Relaxed structures: P63mc ZnS(10-10) [4H polytype] on Fdd2 Ba3P4(110)

3 cells of ZnS(10-10) on 2 of Ba3P4(110), with [1-210] along [1-10]; the film is strained by +3.1% and −0.5% in the plane and −1.2% along its normal. The learned potential PET-MAD placed the film on the substrate, for up to three pairs of terminations. DFT then relaxed up to 6 Å on each side of the interface, with the rest of the substrate held and the rest of the film rigid, and the same atoms of each slab alone.

The interface (48 Ba, 64 P, 72 S and 72 Zn atoms), relaxed in r2SCAN+rVV10:
256
Lattice="0 11.7431 0 -12.3677 0 0 0 0 56" pbc="T T F"
P -12.071 8.518 6.96
P -5.887 8.518 6.96
Ba -10.835 5.775 7.684
Ba -4.651 5.775 7.684
Ba -12.233 11.534 7.672
Ba -6.05 11.534 7.672
P -6.247 2.965 8.585
P -0.063 2.965 8.585
P -7.561 4.76 8.641
P -1.377 4.76 8.641
P -10.735 8.858 8.656
P -4.551 8.858 8.656
Ba -7.697 8.109 9.484
Ba -1.513 8.109 9.484
Ba -9.271 2.466 9.835
Ba -3.087 2.466 9.835
P -7.668 11.541 10.322
P -1.484 11.541 10.322
P -6.213 1.508 10.382
P -0.029 1.508 10.382
P -10.835 7.465 10.507
P -4.651 7.465 10.507
Ba -10.772 10.559 11.462
Ba -4.588 10.559 11.462
Ba -12.326 4.645 11.556
Ba -6.142 4.645 11.556
P -12.238 7.81 12.208
P -6.054 7.81 12.208
P -9.146 3.838 12.676
P -2.962 3.838 12.676
Ba -9.222 7.019 13.315
Ba -3.039 7.019 13.315
Ba -7.677 1.049 13.435
Ba -1.493 1.049 13.435
P -10.692 0.127 14.434
P -4.508 0.127 14.434
P -7.768 4.169 14.386
P -1.584 4.169 14.386
P -9.314 10.128 14.458
P -3.13 10.128 14.458
Ba -10.819 3.485 15.317
Ba -4.635 3.485 15.317
Ba -12.365 9.356 15.317
Ba -6.181 9.356 15.317
P -7.768 2.8 16.247
P -1.584 2.8 16.247
P -10.692 6.842 16.199
P -4.508 6.842 16.199
P -9.314 8.584 16.176
P -3.13 8.584 16.176
Ba -7.677 5.92 17.198
Ba -1.493 5.92 17.198
Ba -9.222 11.694 17.319
Ba -3.039 11.694 17.319
P -9.146 3.132 17.957
P -2.962 3.132 17.957
P -12.238 10.903 18.425
P -6.054 10.903 18.425
Ba -12.314 2.341 19.064
Ba -6.13 2.341 19.064
Ba -10.768 8.114 19.184
Ba -4.585 8.114 19.184
P -10.86 11.234 20.136
P -4.676 11.234 20.136
P -6.222 5.45 20.207
P -0.038 5.45 20.207
P -7.6 7.192 20.183
P -1.416 7.192 20.183
Ba -9.273 4.678 21.066
Ba -3.089 4.678 21.066
Ba -7.727 10.55 21.066
Ba -1.543 10.55 21.066
P -7.6 2.164 21.948
P -1.416 2.164 21.948
P -6.222 3.906 21.925
P -0.038 3.906 21.925
P -10.86 9.865 21.996
P -4.676 9.865 21.996
Ba -10.768 1.242 22.948
Ba -4.585 1.242 22.948
Ba -12.314 7.016 23.068
Ba -6.13 7.016 23.068
P -12.238 10.197 23.706
P -6.054 10.197 23.706
P -3.017 6.27 24.028
P -9.121 6.231 24.288
Ba -9.274 9.462 24.813
Ba -1.524 3.418 24.91
Ba -3.008 9.478 24.861
Ba -7.725 3.455 25.054
P -1.605 6.65 25.705
P -4.619 2.424 25.889
P -7.7 6.64 25.935
P -9.318 0.826 26.049
P -10.788 2.506 26.052
P -3.149 0.79 26.241
Ba -6.268 11.54 26.544
Ba -4.717 5.994 26.732
Ba -10.812 6.032 26.943
Ba -0.025 0.134 27.351
P -1.411 5.267 27.422
P -10.668 9.242 27.561
P -9.369 11.066 27.75
P -4.619 9.183 27.802
P -8.046 5.412 27.973
P -3.305 10.933 27.988
Ba -1.388 8.366 28.472
Ba -3.963 2.5 28.893
Ba -9.365 2.592 29.016
P -6.525 4.205 28.983
P -2.884 5.461 28.991
Ba -7.896 8.441 28.957
S -0.013 2.892 30.443
Zn -2.652 10.969 30.422
S -0.324 10.773 30.516
Zn -1.802 4.176 30.564
S -0.192 6.82 30.843
Zn -2.549 6.731 31.012
Zn -5.903 4.859 31.189
S -3.393 1.026 31.638
S -9.417 4.824 31.596
S -9.518 8.792 31.617
S -3.291 8.868 31.571
Zn -11.891 0.919 31.669
S -9.556 0.933 31.662
Zn -11.823 8.87 31.662
Zn -11.668 4.852 31.753
S -3.536 4.833 31.974
Zn -5.46 8.753 32.119
Zn -5.553 0.946 32.221
S -6.481 6.79 32.569
S -6.509 2.932 32.669
Zn -8.883 6.825 32.674
Zn -8.926 10.724 32.705
S -6.516 10.694 32.689
Zn -8.876 2.871 32.752
Zn -2.59 0.954 33.842
Zn -2.537 8.827 33.842
S -0.283 0.955 33.876
S -0.273 4.842 33.91
S -0.238 8.812 33.894
Zn -2.602 4.852 34.054
Zn -11.889 2.897 34.939
Zn -5.731 2.939 34.882
S -3.405 2.859 34.949
Zn -11.881 6.824 34.92
S -9.548 6.811 34.916
Zn -5.726 6.803 34.859
S -3.389 6.888 34.912
S -9.56 10.73 34.944
S -3.392 10.743 34.888
Zn -11.886 10.757 34.94
S -9.567 2.896 34.964
Zn -5.72 10.739 34.956
Zn -8.81 0.938 35.975
S -6.476 0.957 35.952
Zn -8.81 4.853 35.975
S -6.476 4.872 35.952
Zn -8.81 8.767 35.975
S -6.476 8.786 35.952
Zn -2.627 2.895 37.105
S -0.294 2.913 37.127
Zn -2.627 6.81 37.105
S -0.294 6.827 37.127
Zn -2.627 10.724 37.105
S -0.294 10.742 37.127
S -9.574 0.939 38.175
S -3.39 0.938 38.153
Zn -11.904 0.958 38.173
Zn -5.72 0.96 38.153
Zn -11.904 4.873 38.173
S -9.574 4.853 38.175
Zn -5.72 4.875 38.153
S -3.39 4.853 38.153
Zn -11.904 8.787 38.173
S -9.574 8.768 38.175
Zn -5.72 8.789 38.153
S -3.39 8.767 38.153
Zn -8.81 2.896 39.223
S -6.476 2.915 39.199
Zn -8.81 6.81 39.223
S -6.476 6.829 39.199
Zn -8.81 10.724 39.223
S -6.476 10.743 39.199
Zn -2.627 0.938 40.352
S -0.294 0.956 40.374
Zn -2.627 4.853 40.352
S -0.294 4.87 40.374
Zn -2.627 8.767 40.352
S -0.294 8.784 40.374
Zn -11.904 2.915 41.42
S -9.574 2.896 41.422
Zn -5.72 2.918 41.4
S -3.39 2.895 41.4
Zn -11.904 6.83 41.42
S -9.574 6.81 41.422
Zn -5.72 6.832 41.4
S -3.39 6.81 41.4
Zn -11.904 10.744 41.42
S -9.574 10.725 41.422
Zn -5.72 10.746 41.4
S -3.39 10.724 41.4
S -6.476 0.957 42.446
S -6.476 4.872 42.446
S -6.476 8.786 42.446
Zn -8.81 0.938 42.47
Zn -8.81 4.853 42.47
Zn -8.81 8.767 42.47
Zn -2.627 2.895 43.599
S -0.294 2.913 43.622
Zn -2.627 6.81 43.599
S -0.294 6.827 43.622
Zn -2.627 10.724 43.599
S -0.294 10.742 43.622
S -3.365 0.941 44.631
Zn -11.891 0.955 44.613
Zn -11.891 4.869 44.613
S -3.365 4.855 44.631
Zn -11.891 8.784 44.613
S -3.365 8.77 44.631
S -9.559 0.947 44.685
Zn -5.694 0.95 44.65
S -9.559 4.861 44.685
Zn -5.694 4.864 44.65
S -9.559 8.776 44.685
Zn -5.694 8.778 44.65
Zn -8.688 2.904 45.643
Zn -8.688 6.818 45.643
Zn -8.688 10.732 45.643
S -6.398 2.907 45.738
S -6.398 6.821 45.738
S -6.398 10.735 45.738
S -0.326 0.948 46.838
S -0.326 4.863 46.838
S -0.326 8.777 46.838
Zn -2.832 0.948 46.922
Zn -2.832 4.862 46.922
Zn -2.832 8.777 46.922
Zn -11.717 2.906 47.368
Zn -11.717 6.82 47.368
Zn -11.717 10.735 47.368
S -9.531 2.904 47.935
S -9.531 6.819 47.935
S -9.531 10.733 47.935
S -3.249 2.905 48.001
S -3.249 6.819 48.001
S -3.249 10.734 48.001
Zn -5.533 2.909 48.054
Zn -5.533 6.823 48.054
Zn -5.533 10.738 48.054
Zn -8.392 0.947 48.428
Zn -8.392 4.861 48.428
Zn -8.392 8.775 48.428
S -6.328 0.951 49.062
S -6.328 4.866 49.062
S -6.328 8.78 49.062

The strained slab of P63mc ZnS(10-10) [4H polytype] alone (72 S and 72 Zn atoms), relaxed in r2SCAN+rVV10:
144
Lattice="0 11.7431 0 -12.3677 0 0 0 0 32" pbc="T T F"
S -0.159 2.905 6.727
S -0.159 6.82 6.727
S -0.159 10.734 6.727
Zn -2.223 2.901 7.356
Zn -2.223 6.816 7.357
Zn -2.223 10.73 7.356
Zn -11.727 0.949 7.729
Zn -11.727 4.863 7.729
Zn -11.727 8.778 7.729
S -9.445 0.946 7.783
S -9.445 4.86 7.783
S -9.445 8.774 7.783
S -3.361 0.945 7.851
S -3.361 4.86 7.851
S -3.361 8.774 7.851
Zn -5.549 0.952 8.417
Zn -5.549 4.866 8.417
Zn -5.549 8.78 8.417
Zn -9.033 2.903 8.864
S -6.525 2.909 8.948
Zn -9.033 6.818 8.864
S -6.525 6.824 8.948
Zn -9.033 10.732 8.864
S -6.525 10.738 8.948
S -0.228 0.946 10.047
S -0.228 4.86 10.047
S -0.228 8.775 10.047
Zn -2.516 0.944 10.139
Zn -2.516 4.858 10.139
Zn -2.516 8.772 10.139
Zn -11.892 2.903 11.13
S -3.388 2.901 11.103
Zn -11.892 6.818 11.13
S -3.388 6.815 11.103
Zn -11.892 10.732 11.13
S -3.388 10.729 11.103
S -9.562 2.894 11.158
Zn -5.72 2.91 11.168
S -9.562 6.808 11.158
Zn -5.72 6.824 11.168
S -9.562 10.722 11.158
Zn -5.72 10.738 11.168
Zn -8.823 0.933 12.187
S -6.49 0.952 12.163
Zn -8.823 4.848 12.187
S -6.49 4.867 12.163
Zn -8.823 8.762 12.187
S -6.49 8.781 12.163
Zn -2.641 2.89 13.316
S -0.308 2.908 13.339
Zn -2.641 6.805 13.316
S -0.308 6.822 13.339
Zn -2.641 10.719 13.316
S -0.308 10.736 13.339
S -9.588 0.934 14.386
S -3.404 0.933 14.365
Zn -11.918 0.953 14.384
Zn -5.734 0.955 14.364
S -9.588 4.848 14.386
S -3.404 4.848 14.365
Zn -11.918 4.868 14.384
Zn -5.734 4.87 14.364
Zn -11.918 8.782 14.384
S -9.588 8.763 14.386
Zn -5.734 8.784 14.364
S -3.404 8.762 14.365
Zn -8.823 2.891 15.434
S -6.49 2.91 15.411
Zn -8.823 6.805 15.434
S -6.49 6.824 15.411
Zn -8.823 10.719 15.434
S -6.49 10.738 15.411
Zn -2.641 0.933 16.563
S -0.308 0.951 16.586
Zn -2.641 4.848 16.563
S -0.308 4.865 16.586
Zn -2.641 8.762 16.563
S -0.308 8.779 16.586
Zn -11.918 2.91 17.631
S -9.588 2.891 17.633
Zn -5.734 2.913 17.612
S -3.404 2.89 17.612
Zn -11.918 6.825 17.631
S -9.588 6.805 17.633
Zn -5.734 6.827 17.612
S -3.404 6.805 17.612
Zn -11.918 10.739 17.631
S -9.588 10.72 17.633
Zn -5.734 10.741 17.612
S -3.404 10.719 17.612
Zn -8.823 0.933 18.681
S -6.49 0.952 18.658
Zn -8.823 4.848 18.681
S -6.49 4.867 18.658
Zn -8.823 8.762 18.681
S -6.49 8.781 18.658
Zn -2.641 2.89 19.811
S -0.308 2.908 19.833
Zn -2.641 6.805 19.811
S -0.308 6.822 19.833
Zn -2.641 10.719 19.811
S -0.308 10.736 19.833
Zn -11.905 0.95 20.825
S -3.378 0.936 20.842
Zn -11.905 4.864 20.825
S -3.378 4.85 20.842
Zn -11.905 8.779 20.825
S -3.378 8.765 20.842
S -9.572 0.942 20.896
Zn -5.708 0.945 20.862
S -9.572 4.856 20.896
Zn -5.708 4.859 20.862
S -9.572 8.771 20.896
Zn -5.708 8.773 20.862
Zn -8.702 2.898 21.855
S -6.412 2.902 21.949
Zn -8.702 6.813 21.855
S -6.412 6.816 21.949
Zn -8.702 10.727 21.855
S -6.412 10.73 21.949
S -0.34 0.944 23.049
S -0.34 4.858 23.049
S -0.34 8.772 23.049
Zn -2.846 0.943 23.134
Zn -2.846 4.857 23.134
Zn -2.846 8.772 23.134
Zn -11.731 2.901 23.579
Zn -11.731 6.815 23.579
Zn -11.731 10.729 23.579
S -9.545 2.899 24.146
S -9.545 6.814 24.146
S -9.545 10.728 24.146
S -3.263 2.9 24.213
S -3.263 6.814 24.213
S -3.263 10.729 24.213
Zn -5.547 2.904 24.265
Zn -5.547 6.818 24.265
Zn -5.547 10.733 24.265
Zn -8.406 0.942 24.64
Zn -8.406 4.856 24.64
Zn -8.406 8.771 24.64
S -6.342 0.946 25.273
S -6.342 4.861 25.273
S -6.342 8.775 25.273
